Relaxed structures from a DFT study of interstitial H near the interface of Al2O3 on Si(001)

They can include metastable forms and reference structures, such as a clean host or a free molecule. Learned potentials proposed many of the starting structures, and made any amorphous part.

A periodic cell (Al54H5O93Si104, net moment 1 μB), relaxed in r2SCAN:
256
Lattice="10.8885 0 0 0 10.8885 0 0.0498 0.3116 31.9149" pbc="T T T"
O 1.458 4.247 0.035
O 4.051 7.094 0.102
Si 7.962 9.194 0.152
Si 5.953 10.454 0.448
Si 8.375 2.58 0.543
Si 0.239 5.294 0.523
Si 5.125 5.926 0.522
Si 10.731 0.461 0.695
Si 2.581 3.202 0.691
Si 3.045 8.245 0.708
Si 6.857 1.338 1.821
Si 1.388 6.953 1.8
Si 9.568 4.163 1.874
Si 6.775 6.915 1.917
Si 9.511 9.695 1.851
Si 1.46 1.569 1.958
Si 4.122 4.352 1.981
Si 4.319 9.665 1.992
Si 5.521 2.838 3.148
Si 2.853 0.153 3.225
Si 8.21 5.566 3.187
Si 0.025 8.297 3.156
Si 8.204 0.124 3.315
Si 0.017 2.856 3.318
Si 2.718 5.662 3.307
Si 5.556 8.279 3.377
Si 1.413 9.669 4.532
Si 4.162 1.535 4.596
Si 1.391 4.248 4.641
Si 6.857 4.195 4.561
Si 9.561 6.95 4.565
Si 9.566 1.488 4.662
Si 4.11 6.96 4.673
Si 6.895 9.649 4.706
Si 5.496 5.559 5.948
Si 0.072 0.121 5.952
Si 5.496 0.158 5.988
Si 2.775 2.873 5.963
Si 8.2 2.869 5.982
Si 0.028 5.61 5.973
Si 2.743 8.336 5.973
Si 8.251 8.281 6.013
Si 1.414 1.495 7.324
Si 4.136 4.225 7.324
Si 9.563 4.237 7.335
Si 6.85 6.92 7.334
Si 1.401 6.964 7.341
Si 4.112 9.682 7.336
Si 9.614 9.665 7.339
Si 6.854 1.511 7.36
Si 2.757 0.139 8.705
Si 8.241 0.138 8.692
Si 0.037 2.857 8.683
Si 5.482 2.881 8.697
Si 2.781 5.589 8.68
Si 8.212 5.583 8.71
Si 0.059 8.322 8.712
Si 5.483 8.303 8.681
Si 4.122 1.509 10.034
Si 1.405 4.227 10.028
Si 9.569 6.977 10.05
Si 6.867 9.661 10.037
Si 9.575 1.502 10.086
Si 6.852 4.225 10.068
Si 4.138 6.938 10.066
Si 1.399 9.674 10.093
Si 5.523 0.174 11.363
Si 2.746 2.846 11.385
Si 8.18 2.852 11.441
Si 0.046 5.609 11.369
Si 5.537 5.608 11.441
Si 2.764 8.29 11.421
Si 8.211 8.315 11.437
Si 0.031 0.136 11.475
Si 4.162 4.174 12.694
Si 9.541 4.288 12.71
Si 4.184 9.684 12.674
Si 1.404 1.518 12.809
Si 6.831 1.478 12.838
Si 1.381 6.93 12.783
Si 6.903 6.962 12.856
Si 9.52 9.678 12.852
Si 2.821 5.516 14.01
Si 10.843 2.938 14.061
Si 5.528 8.419 14.105
Si 2.854 10.988 14.062
Si 5.447 2.857 14.167
Si 8.272 5.568 14.231
Si 10.875 8.272 14.169
Si 8.149 0.143 14.281
Si 4.146 6.972 15.263
Si 1.44 4.19 15.368
Si 1.431 9.674 15.37
Si 9.495 1.657 15.527
Si 6.823 4.192 15.538
Si 4.096 1.47 15.562
Si 9.593 6.941 15.691
Si 6.762 9.68 15.724
Si 0.456 0.605 16.42
Si 2.157 2.284 16.576
Si 5.681 5.9 16.648
Si 2.668 8.139 16.619
Si 0.515 5.805 16.761
Si 7.948 2.729 17.047
Si 7.966 8.096 17.036
Si 5.584 0.43 17.101
O 1.57 7.017 17.167
O 6.846 6.898 17.298
O 6.958 1.384 17.515
H 0.143 0.315 17.848
H 4.882 5.356 17.763
O 3.593 8.726 17.793
O 2.198 2.358 18.239
O 0.424 5.038 18.206
O 8.511 8.752 18.403
O 8.28 3.355 18.475
O 5.182 0.378 18.738
Al 1.065 3.633 19.249
Al 1.611 0.857 19.288
O 1.505 10.032 19.277
Al 7.017 0.892 19.414
Al 3.737 8.276 19.453
O 8.779 0.617 19.603
O 2.507 4.68 19.582
O 5.44 7.631 19.587
O 0.339 2.059 19.677
Al 1.167 6.056 19.748
O 5.429 4.706 19.822
O 7.927 5.627 19.858
Al 8.646 9.643 19.936
Al 6.264 6.171 20.021
O 2.255 7.481 20.001
Al 7.626 3.789 20.146
O 10.696 7.215 20.091
O 6.579 2.303 20.318
O 6.905 10.17 20.322
Al 4.431 0.208 20.426
Al 0.862 8.789 20.355
O 2.887 1.053 20.515
Al 9.829 1.611 20.627
Al 3.911 4.436 20.566
O 0.289 4.687 20.578
Al 9.127 6.643 20.703
O 4.284 9.4 20.71
O 10.175 9.638 20.803
Al 6.028 8.711 20.979
O 8.086 8.118 21.09
O 9.07 3.144 21.16
O 4.136 3.043 21.621
O 6.106 6.639 21.774
O 5.228 0.738 21.928
O 10.618 0.941 22.04
O 3.412 5.507 21.993
Al 2.814 1.918 22.061
Al 5.851 2.509 22.066
O 6.93 4.069 22.052
Al 10.442 4.445 22.145
O 1.383 9.222 22.111
O 9.088 5.7 22.232
O 1.525 3.126 22.373
Al 10.646 10.045 22.516
Al 4.655 6.479 22.745
O 6.223 9.146 22.745
O 7.369 1.679 22.908
Al 8.212 8.456 22.893
Al 6.673 10.94 22.912
Al 8.328 3.129 22.972
Al 2.178 4.657 22.967
O 0.724 5.616 23.056
Al 7.227 5.586 23.097
O 10.001 8.314 23.179
O 2.182 0.904 23.337
O 3.985 7.973 23.264
O 8.358 10.229 23.252
O 10.072 3.179 23.445
Al 2.432 8.782 23.412
Al 0.428 1.816 23.512
Al 10.909 7.002 23.949
O 5.293 2.741 23.96
O 5.491 5.58 23.977
O 7.66 7.157 23.958
O 10.753 10.833 24.243
O 7.954 4.358 24.309
Al 4.987 9.188 24.279
O 2.997 4.137 24.416
O 5.741 10.838 24.506
O 1.468 7.855 24.577
Al 4.755 4.216 24.701
O 3.21 9.771 24.725
Al 9.139 10.496 24.84
Al 2.157 0.461 25.093
Al 5.082 1.437 25.088
O 1.044 2.071 25.294
O 10.25 6.173 25.358
Al 8.873 5.071 25.595
Al 7.404 7.687 25.647
O 5.715 8.295 25.645
O 3.455 1.595 25.706
O 8.552 9.059 25.7
Al 2.31 3.185 25.848
O 8.563 0.621 26.191
Al 2.006 8.456 26.199
O 7.721 6.107 26.447
O 1.44 10.238 26.434
O 4.491 4.361 26.479
O 1.848 4.944 26.523
O 5.89 2.047 26.551
O 9.876 4.234 26.813
O 3.473 7.449 26.755
Al 0.285 5.764 26.911
Al 3.385 5.717 27.056
Al 7.359 1.389 27.176
O 0.803 7.54 27.186
Al 5.186 8.118 27.413
Al 8.224 9.769 27.365
O 2.711 2.922 27.726
Al 4.725 2.884 27.66
O 7.252 8.302 27.684
Al 0.41 10.871 27.742
Al 9.682 2.989 27.998
O 9.936 9.736 27.953
O 7.971 2.659 28.18
Al 7.618 6.601 28.173
O 7.034 10.904 28.208
O 10.625 1.53 28.34
O 5.659 6.555 28.266
O 4.668 9.438 28.36
O 9.441 6.897 28.529
Al 10.641 8.148 28.485
O 4.415 1.375 28.728
O 0.523 5.241 28.677
O 3.319 5.292 28.843
Al 2.69 1.56 28.929
O 5.603 3.785 28.948
Al 1.908 4.208 28.888
O 1.802 10.948 28.929
Al 5.422 10.777 29.092
O 7.964 5.234 29.295
Al 5.006 5.408 29.412
Al 7.285 3.646 29.528
Al 9.818 5.419 29.615
O 9.918 3.526 29.685
O 1.653 2.704 29.9
O 0.553 8.602 29.894
Al 10.857 2.084 30.189
Al 1.41 9.955 30.377
O 5.566 10.972 30.821
O 0.43 0.453 31.045
O 5.541 5.554 31.029
H 8.529 10.397 30.957
O 7.548 3.161 31.147
O 10.301 6.019 31.166
H 7.995 8.176 31.394
H 3.445 2.893 31.524
O 2.628 9.607 31.498
O 9.809 2.002 31.894

A periodic cell (Al54H5O93Si104, net moment 1 μB), relaxed in r2SCAN:
256
Lattice="10.8885 0 0 0 10.8885 0 0.0498 0.3116 31.9149" pbc="T T T"
O 4.037 7.062 0.089
Si 8.354 2.578 0.542
Si 0.283 5.329 0.521
Si 5.119 5.903 0.54
Si 5.999 10.447 0.488
Si 7.725 8.779 0.634
Si 10.662 0.447 0.717
Si 2.567 3.201 0.677
Si 3.049 8.213 0.718
Si 6.865 1.343 1.842
Si 9.559 4.192 1.815
Si 6.802 6.983 1.835
Si 1.426 1.562 1.933
Si 1.399 6.956 1.852
Si 9.483 9.698 1.89
Si 4.102 4.337 1.986
Si 4.296 9.69 1.972
Si 8.211 5.603 3.142
Si 2.834 0.169 3.213
Si 5.503 2.834 3.151
Si 0.023 8.314 3.179
Si 8.199 0.138 3.348
Si 10.889 2.878 3.279
Si 2.72 5.648 3.334
Si 5.528 8.28 3.358
Si 6.858 4.223 4.528
Si 1.413 9.687 4.541
Si 4.145 1.538 4.603
Si 1.368 4.245 4.647
Si 9.552 6.956 4.569
Si 9.563 1.521 4.662
Si 4.108 6.97 4.68
Si 6.866 9.651 4.708
Si 5.496 5.567 5.942
Si 0.064 0.145 5.95
Si 5.473 0.165 5.993
Si 2.764 2.872 5.967
Si 8.192 2.896 5.969
Si 0.01 5.62 5.978
Si 2.741 8.347 5.976
Si 8.237 8.284 6.009
Si 1.407 1.502 7.332
Si 6.847 1.526 7.344
Si 4.13 4.231 7.314
Si 9.555 4.246 7.34
Si 6.845 6.924 7.335
Si 1.393 6.973 7.336
Si 4.103 9.69 7.345
Si 9.602 9.678 7.326
Si 2.75 0.146 8.709
Si 8.233 0.152 8.68
Si 0.026 2.861 8.684
Si 5.472 2.887 8.69
Si 2.776 5.597 8.671
Si 8.206 5.593 8.712
Si 0.049 8.332 8.702
Si 5.476 8.306 8.681
Si 4.117 1.515 10.036
Si 1.4 4.234 10.025
Si 9.563 6.988 10.049
Si 6.863 9.671 10.031
Si 9.566 1.506 10.089
Si 6.844 4.23 10.066
Si 4.13 6.941 10.066
Si 1.389 9.679 10.094
Si 5.519 0.18 11.359
Si 2.74 2.852 11.381
Si 8.173 2.857 11.437
Si 0.042 5.618 11.364
Si 5.53 5.613 11.437
Si 2.755 8.294 11.416
Si 8.205 8.324 11.432
Si 0.023 0.142 11.474
Si 4.157 4.178 12.691
Si 9.536 4.294 12.705
Si 4.179 9.687 12.668
Si 1.4 1.522 12.807
Si 6.828 1.482 12.835
Si 1.376 6.934 12.782
Si 6.9 6.966 12.851
Si 9.515 9.681 12.851
Si 2.817 5.521 14.006
Si 10.839 2.945 14.055
Si 5.522 8.42 14.098
Si 2.85 10.989 14.056
Si 5.445 2.861 14.163
Si 8.269 5.573 14.227
Si 10.87 8.274 14.169
Si 8.147 0.148 14.279
Si 4.143 6.973 15.262
Si 1.438 4.195 15.366
Si 1.432 9.672 15.37
Si 9.496 1.661 15.526
Si 6.821 4.197 15.536
Si 4.096 1.47 15.556
Si 9.59 6.941 15.694
Si 6.761 9.677 15.718
Si 0.463 0.61 16.413
Si 2.158 2.288 16.564
Si 5.678 5.902 16.648
Si 2.665 8.136 16.62
Si 0.515 5.806 16.763
Si 7.948 2.732 17.04
Si 7.959 8.095 17.036
Si 5.587 0.427 17.087
O 1.571 7.015 17.191
O 6.836 6.899 17.322
O 6.958 1.384 17.516
H 0.16 0.332 17.849
H 4.878 5.36 17.765
O 3.589 8.725 17.8
O 2.198 2.359 18.235
O 0.426 5.038 18.217
O 8.496 8.75 18.414
O 8.27 3.345 18.482
O 5.195 0.372 18.738
Al 1.083 3.627 19.236
Al 1.61 0.855 19.268
O 1.505 10.029 19.292
Al 7.018 0.896 19.399
Al 3.726 8.279 19.456
O 8.78 0.617 19.605
O 2.526 4.678 19.574
O 5.427 7.626 19.611
O 0.348 2.06 19.686
Al 1.173 6.051 19.736
O 5.456 4.689 19.837
O 7.931 5.623 19.862
Al 8.643 9.649 19.934
Al 6.27 6.17 20.016
O 2.253 7.478 20.018
Al 7.611 3.786 20.137
O 10.697 7.206 20.094
O 6.58 2.291 20.332
O 6.906 10.184 20.348
Al 4.437 0.211 20.412
Al 0.858 8.78 20.351
O 2.892 1.053 20.503
Al 9.831 1.616 20.621
Al 3.924 4.427 20.561
O 0.323 4.676 20.593
Al 9.123 6.647 20.696
O 4.28 9.406 20.713
O 10.168 9.627 20.811
Al 6.021 8.722 20.974
O 8.077 8.116 21.092
O 9.07 3.15 21.165
O 4.139 3.042 21.633
O 6.117 6.611 21.786
O 5.209 0.737 21.939
O 10.61 0.937 22.043
O 3.413 5.497 21.994
Al 2.835 1.89 22.061
Al 5.852 2.501 22.068
O 6.931 4.056 22.07
Al 10.425 4.443 22.133
O 1.381 9.217 22.113
O 9.089 5.71 22.234
O 1.536 3.084 22.396
Al 10.651 10.043 22.513
Al 4.656 6.466 22.744
O 6.212 9.133 22.748
O 7.368 1.665 22.919
Al 8.21 8.446 22.886
Al 6.659 10.93 22.906
Al 8.325 3.12 22.974
Al 2.176 4.634 22.955
O 0.72 5.592 23.068
Al 7.225 5.582 23.093
O 9.999 8.314 23.185
O 2.205 0.864 23.34
O 3.988 7.966 23.269
O 8.334 10.211 23.281
O 10.071 3.177 23.447
Al 2.432 8.768 23.402
Al 0.434 1.822 23.495
Al 10.908 6.992 23.934
O 5.303 2.732 23.979
O 5.487 5.582 23.995
O 7.666 7.154 23.967
O 10.747 10.828 24.246
O 7.959 4.36 24.317
Al 4.996 9.165 24.284
O 3.002 4.12 24.408
O 5.72 10.824 24.507
O 1.469 7.837 24.565
Al 4.755 4.209 24.702
O 3.191 9.715 24.786
Al 9.14 10.479 24.844
Al 2.155 0.463 25.09
Al 5.086 1.427 25.101
O 1.05 2.064 25.292
O 10.254 6.192 25.368
Al 8.877 5.084 25.593
Al 7.419 7.683 25.649
O 3.457 1.583 25.723
O 5.735 8.296 25.663
O 8.588 9.041 25.741
Al 2.32 3.182 25.845
Al 2.063 8.486 26.147
O 8.566 0.592 26.222
O 1.421 10.26 26.426
O 4.477 4.332 26.486
O 1.861 4.943 26.496
O 7.728 6.111 26.464
O 5.885 2.022 26.579
O 9.892 4.252 26.811
O 3.489 7.439 26.76
Al 0.312 5.747 26.887
Al 3.389 5.703 27.059
Al 7.37 1.401 27.199
O 0.847 7.565 27.175
Al 5.189 8.114 27.424
Al 8.211 9.787 27.375
O 2.689 2.902 27.746
Al 4.709 2.859 27.678
O 7.262 8.311 27.721
Al 0.381 10.937 27.686
Al 9.686 3.034 28.016
O 9.953 9.766 27.997
O 7.979 2.692 28.182
Al 7.603 6.602 28.188
O 7.05 10.918 28.236
O 10.607 1.562 28.341
O 5.66 6.548 28.277
Al 10.6 8.157 28.352
O 4.675 9.441 28.364
O 9.451 6.902 28.52
O 0.549 5.249 28.663
O 4.39 1.346 28.76
O 3.311 5.28 28.849
Al 2.662 1.515 28.936
O 5.597 3.784 28.944
Al 1.91 4.182 28.939
O 1.738 10.885 28.928
Al 5.442 10.764 29.124
O 7.986 5.253 29.323
Al 4.993 5.404 29.428
Al 7.271 3.667 29.538
Al 9.848 5.439 29.619
O 9.942 3.571 29.704
O 1.631 2.652 29.914
O 0.426 8.513 29.951
Al 10.82 2.086 30.224
Al 1.351 9.968 30.405
H 0.261 7.74 30.562
O 5.677 10.936 30.834
O 0.348 0.401 31.035
O 5.545 5.537 31.034
O 7.536 3.143 31.131
O 10.488 6.216 31.081
H 8.197 8.712 31.159
O 2.574 9.462 31.418
H 3.44 2.917 31.5
O 9.78 1.992 31.842
O 1.513 4.573 31.89

A periodic cell (Al54H5O93Si104, net moment 1 μB), relaxed in r2SCAN:
256
Lattice="10.8885 0 0 0 10.8885 0 0.0498 0.3116 31.9149" pbc="T T T"
O 9.805 1.704 0.142
O 1.429 4.217 0.075
O 4.052 7.038 0.157
Si 0.206 5.272 0.519
Si 5.128 5.87 0.539
Si 5.995 10.43 0.469
Si 8.379 2.575 0.573
Si 7.744 8.775 0.639
Si 2.535 3.159 0.72
Si 3.034 8.219 0.65
Si 10.759 0.459 0.835
Si 6.849 1.335 1.838
Si 1.361 6.958 1.779
Si 6.806 6.979 1.836
Si 9.544 4.178 1.905
Si 9.48 9.705 1.923
Si 4.095 4.317 1.989
Si 4.274 9.678 1.954
Si 1.439 1.597 2.097
Si 5.507 2.828 3.162
Si 8.195 5.608 3.182
Si 0.027 8.306 3.177
Si 2.856 0.149 3.267
Si 2.691 5.662 3.295
Si 5.514 8.277 3.346
Si 8.18 0.141 3.364
Si 10.872 2.902 3.388
Si 6.843 4.22 4.545
Si 4.163 1.533 4.624
Si 9.554 6.963 4.576
Si 1.409 9.668 4.554
Si 9.54 1.507 4.699
Si 1.376 4.28 4.671
Si 4.089 6.963 4.656
Si 6.85 9.644 4.702
Si 5.475 5.565 5.944
Si 0.058 0.125 5.966
Si 5.484 0.157 6.016
Si 2.762 2.88 5.974
Si 8.174 2.897 5.996
Si 0.011 5.631 6.004
Si 2.739 8.335 5.987
Si 8.228 8.29 6.013
Si 1.399 1.501 7.328
Si 4.121 4.233 7.325
Si 9.546 4.249 7.347
Si 6.832 6.924 7.329
Si 9.591 9.672 7.34
Si 6.84 1.524 7.367
Si 1.389 6.979 7.356
Si 4.098 9.683 7.35
Si 2.739 0.143 8.716
Si 8.228 0.149 8.701
Si 0.022 2.861 8.693
Si 5.465 2.888 8.708
Si 2.767 5.594 8.691
Si 8.191 5.593 8.72
Si 0.041 8.334 8.724
Si 5.473 8.303 8.693
Si 4.107 1.513 10.036
Si 1.39 4.231 10.028
Si 6.856 9.668 10.036
Si 9.562 1.507 10.091
Si 6.836 4.23 10.071
Si 4.125 6.94 10.069
Si 9.552 6.984 10.051
Si 1.382 9.682 10.098
Si 5.509 0.176 11.369
Si 2.73 2.849 11.394
Si 8.166 2.857 11.45
Si 0.03 5.611 11.374
Si 2.751 8.293 11.429
Si 8.2 8.322 11.447
Si 10.905 0.14 11.488
Si 5.521 5.608 11.454
Si 4.147 4.172 12.697
Si 9.528 4.29 12.71
Si 4.171 9.687 12.674
Si 1.391 1.519 12.81
Si 6.815 1.481 12.835
Si 1.366 6.931 12.78
Si 6.891 6.963 12.853
Si 9.507 9.683 12.856
Si 2.803 5.516 14.021
Si 10.829 2.938 14.069
Si 5.518 8.423 14.113
Si 2.842 10.988 14.069
Si 5.43 2.855 14.178
Si 8.259 5.567 14.237
Si 10.864 8.269 14.176
Si 8.134 0.145 14.285
Si 4.14 6.966 15.254
Si 1.433 4.176 15.37
Si 1.418 9.674 15.367
Si 9.482 1.653 15.52
Si 6.812 4.189 15.53
Si 4.086 1.462 15.563
Si 9.586 6.933 15.685
Si 6.755 9.682 15.721
Si 0.43 0.589 16.434
Si 2.142 2.266 16.59
Si 2.664 8.14 16.624
Si 5.667 5.895 16.652
Si 0.511 5.794 16.772
Si 7.936 2.725 17.049
Si 7.963 8.093 17.038
Si 5.58 0.428 17.113
O 1.563 7.014 17.134
O 6.839 6.898 17.26
O 6.95 1.383 17.5
H 0.094 0.277 17.846
H 4.874 5.349 17.768
O 3.601 8.718 17.784
O 2.212 2.344 18.238
O 0.432 5.024 18.203
O 8.518 8.746 18.392
O 8.276 3.37 18.456
O 5.179 0.364 18.73
Al 1.628 0.847 19.316
Al 1.07 3.623 19.27
O 1.508 10.027 19.254
Al 7.022 0.878 19.43
Al 3.758 8.261 19.451
O 8.781 0.605 19.585
O 2.514 4.668 19.577
O 5.46 7.626 19.556
O 0.34 2.044 19.652
O 5.424 4.707 19.799
O 7.925 5.629 19.841
Al 1.181 6.045 19.773
Al 8.646 9.631 19.943
Al 6.262 6.163 20.031
O 2.265 7.472 19.971
O 10.704 7.202 20.076
Al 7.625 3.787 20.15
O 6.577 2.3 20.301
Al 0.871 8.782 20.35
O 6.9 10.15 20.297
Al 4.453 11.075 20.44
O 2.921 1.049 20.502
Al 9.828 1.603 20.615
Al 3.919 4.428 20.573
O 0.292 4.676 20.575
Al 9.128 6.641 20.696
O 4.295 9.379 20.708
O 10.185 9.627 20.782
Al 6.042 8.681 20.994
O 9.062 3.129 21.123
O 8.09 8.115 21.082
O 4.172 3.037 21.614
O 6.092 6.656 21.761
O 5.249 0.729 21.928
O 10.636 0.926 22.007
O 6.941 4.07 22.037
O 3.419 5.499 21.985
Al 2.862 1.908 22.059
Al 5.87 2.503 22.081
O 1.392 9.193 22.093
Al 10.458 4.476 22.154
O 9.092 5.693 22.21
O 1.577 3.122 22.337
Al 10.654 10.031 22.51
O 6.239 9.147 22.744
Al 4.659 6.461 22.76
O 7.393 1.677 22.885
Al 8.226 8.444 22.901
Al 6.694 10.936 22.93
Al 8.354 3.126 22.955
Al 2.199 4.646 22.984
O 0.746 5.622 23.051
Al 7.237 5.569 23.111
O 10.016 8.293 23.153
O 8.387 10.223 23.212
O 2.203 0.85 23.266
O 3.996 7.958 23.254
Al 0.469 1.824 23.449
O 10.1 3.179 23.387
Al 2.455 8.793 23.407
O 7.655 7.14 23.944
O 5.317 2.727 23.973
O 5.512 5.546 23.965
Al 0.053 7.015 23.962
O 10.763 10.807 24.222
O 7.997 4.351 24.295
Al 4.995 9.19 24.277
O 3.026 4.147 24.425
O 5.776 10.836 24.51
O 1.496 7.869 24.584
Al 4.776 4.2 24.737
O 3.264 9.806 24.657
Al 9.149 10.473 24.822
Al 2.172 0.46 25.046
Al 5.086 1.419 25.108
O 1.104 2.102 25.132
O 10.26 6.204 25.354
Al 8.888 5.094 25.598
Al 7.39 7.673 25.643
O 5.7 8.275 25.638
O 8.55 9.024 25.648
O 3.453 1.584 25.693
Al 2.297 3.177 25.851
O 8.481 0.56 26.138
Al 2.005 8.431 26.236
O 7.694 6.089 26.426
O 1.498 10.211 26.392
O 4.504 4.345 26.506
O 1.839 4.933 26.524
O 5.859 2.014 26.588
O 9.877 4.322 26.844
O 3.475 7.414 26.778
Al 0.277 5.768 26.944
Al 3.377 5.678 27.092
Al 7.355 1.373 27.17
O 0.808 7.546 27.229
Al 8.21 9.771 27.317
Al 5.188 8.085 27.424
O 0.045 1.702 27.593
O 7.256 8.282 27.649
Al 0.387 10.908 27.624
Al 4.698 2.836 27.711
O 2.729 2.905 27.733
Al 9.789 2.932 27.899
O 9.935 9.738 27.866
O 8.046 2.65 28.092
Al 7.624 6.575 28.16
O 7.014 10.888 28.197
O 5.675 6.524 28.289
O 4.673 9.396 28.382
O 9.448 6.868 28.493
Al 10.604 8.173 28.498
O 0.564 5.252 28.71
O 4.333 1.312 28.772
Al 2.575 1.503 28.89
Al 1.889 4.144 28.916
O 3.343 5.212 28.874
O 1.655 10.906 28.944
O 5.665 3.708 28.964
Al 5.414 10.752 29.098
O 7.965 5.218 29.296
Al 5.05 5.33 29.413
Al 7.393 3.583 29.485
H 9.727 0.916 29.632
O 9.927 3.483 29.616
Al 9.828 5.371 29.576
O 1.552 2.628 29.887
O 0.369 8.614 29.991
Al 10.714 1.984 30.289
Al 1.323 9.931 30.409
O 5.7 10.921 30.826
O 7.613 3.129 31.14
O 5.534 5.497 31.053
O 10.252 5.948 31.167
H 8.239 8.699 31.185
O 0.616 0.43 31.311
O 2.679 9.466 31.339
H 3.358 2.798 31.56
